Relaxed crystal structures

Fe2NBr2 (I4/mmm), relaxed in r2SCAN+rVV10:
{"group": "I4/mmm", "cell": {"a": 3.837, "c": 13.037}, "sites": [["Fe", "4c", 0, 0.5, 0], ["N", "2a", 0, 0, 0], ["Br", "4e", 0, 0, 0.3511]]}

Fe2OBr (P4/mmm), relaxed in r2SCAN+rVV10:
{"group": "P4/mmm", "cell": {"a": 3.864, "c": 4.244}, "sites": [["Fe", "2f", 0, 0.5, 0], ["O", "1a", 0, 0, 0], ["Br", "1d", 0.5, 0.5, 0.5]]}

FeBrF (Cm), relaxed in r2SCAN+rVV10:
{"group": "Cm", "cell": {"a": 6.891, "b": 3.422, "c": 4.851, "beta": 93.28}, "sites": [["Fe", "2a", 0, 0, 0], ["Br", "2a", 0.29, 0, 0.6985], ["F", "2a", 0.5755, 0, 0.1809]]}

MgBrF (Cm), relaxed in r2SCAN+rVV10:
{"group": "Cm", "cell": {"a": 7.079, "b": 3.383, "c": 4.955, "beta": 92.48}, "sites": [["Mg", "2a", 0, 0, 0], ["Br", "2a", 0.2871, 0, 0.6938], ["F", "2a", 0.5685, 0, 0.1675]]}

FeBrF (Cmmm), relaxed in r2SCAN+rVV10:
{"group": "Cmmm", "cell": {"a": 8.802, "b": 6.677, "c": 3.508}, "sites": [["Fe", "2a", 0, 0, 0], ["Fe", "2c", 0.5, 0, 0.5], ["Br", "4h", 0.2066, 0, 0.5], ["F", "4i", 0, 0.3117, 0]]}

FeBrF (P21/c), relaxed in r2SCAN+rVV10:
{"group": "P2_1/c", "cell": {"a": 6.923, "b": 6.608, "c": 5.993, "beta": 123.59}, "sites": [["Fe", "4e", 0.0206, 0.1366, 0.2758], ["Br", "4e", 0.2972, 0.4116, 0.6146], ["F", "4e", 0.1274, 0.8706, 0.4846]]}

Fe4Br3F5 (P1), relaxed in r2SCAN+rVV10:
{"group": "P1", "cell": {"a": 7.026, "b": 6.575, "c": 5.77, "alpha": 90.87, "beta": 123.95, "gamma": 88.75}, "sites": [["Fe", "1a", 0.015, 0.137, 0.275], ["Fe", "1a", 0.9375, 0.6366, 0.216], ["Fe", "1a", 0.9584, 0.8785, 0.7246], ["Fe", "1a", -0.0155, 0.3836, 0.7484], ["Br", "1a", 0.683, 0.9365, 0.8818], ["Br", "1a", 0.6614, 0.609, 0.3668], ["Br", "1a", 0.282, 0.1259, 0.1105], ["F", "1a", 0.1311, 0.388, 0.5213], ["F", "1a", 0.1173, 0.8539, 0.4907], ["F", "1a", 0.8414, 0.3904, -0.0236], ["F", "1a", 0.8459, 0.1272, 0.4908], ["F", "1a", 0.1104, 0.6514, 0.9915]]}

FeBrF (C2/m), relaxed in r2SCAN+rVV10:
{"group": "C2/m", "cell": {"a": 11.521, "b": 3.496, "c": 5.831, "beta": 109.18}, "sites": [["Fe", "4i", 0.2408, 0, 0.7564], ["F", "4i", 0.3254, 0, 0.1464], ["Br", "4i", 0.8966, 0, 0.6857]]}

Fe2OBr2F (P-1), relaxed in r2SCAN+rVV10:
{"group": "P-1", "cell": {"a": 7.105, "b": 7.179, "c": 5.333, "alpha": 90.07, "beta": 112.27, "gamma": 88}, "sites": [["Fe", "2i", -0.0018, 0.0696, 0.2499], ["Fe", "2i", 0.0002, 0.4011, 0.7143], ["Br", "2i", 0.3152, 0.4835, 0.6537], ["Br", "2i", 0.3061, -0.0021, 0.1535], ["O", "2i", 0.0055, 0.8326, 0.4167], ["F", "2i", 0.0094, 0.6587, 0.9135]]}

MgGaOBr2F (P-1), relaxed in r2SCAN+rVV10:
{"group": "P-1", "cell": {"a": 6.863, "b": 6.653, "c": 5.716, "alpha": 90.01, "beta": 120.82, "gamma": 90.82}, "sites": [["Ga", "2i", 0.0508, 0.1125, 0.3362], ["Mg", "2i", -0.017, 0.3687, 0.7628], ["Br", "2i", 0.3174, 0.3982, 0.6357], ["Br", "2i", 0.2891, 0.0776, 0.1236], ["O", "2i", 0.1217, 0.856, 0.4965], ["F", "2i", 0.0894, 0.643, 0.9416]]}

YFe2Br (P-3m1), relaxed in r2SCAN+rVV10:
{"group": "P-3m1", "cell": {"a": 3.954, "c": 12.66}, "sites": [["Y", "2d", "1/3", "2/3", 0.7698], ["Fe", "2c", 0, 0, 0.0872], ["Fe", "2d", "1/3", "2/3", 0.0322], ["Br", "2d", "1/3", "2/3", 0.3753]]}

ThFe2Br (P-3m1), relaxed in r2SCAN+rVV10:
{"group": "P-3m1", "cell": {"a": 4.066, "c": 12.631}, "sites": [["Th", "2d", "1/3", "2/3", 0.7847], ["Fe", "2c", 0, 0, 0.0878], ["Fe", "2d", "1/3", "2/3", 0.0365], ["Br", "2d", "1/3", "2/3", 0.3779]]}
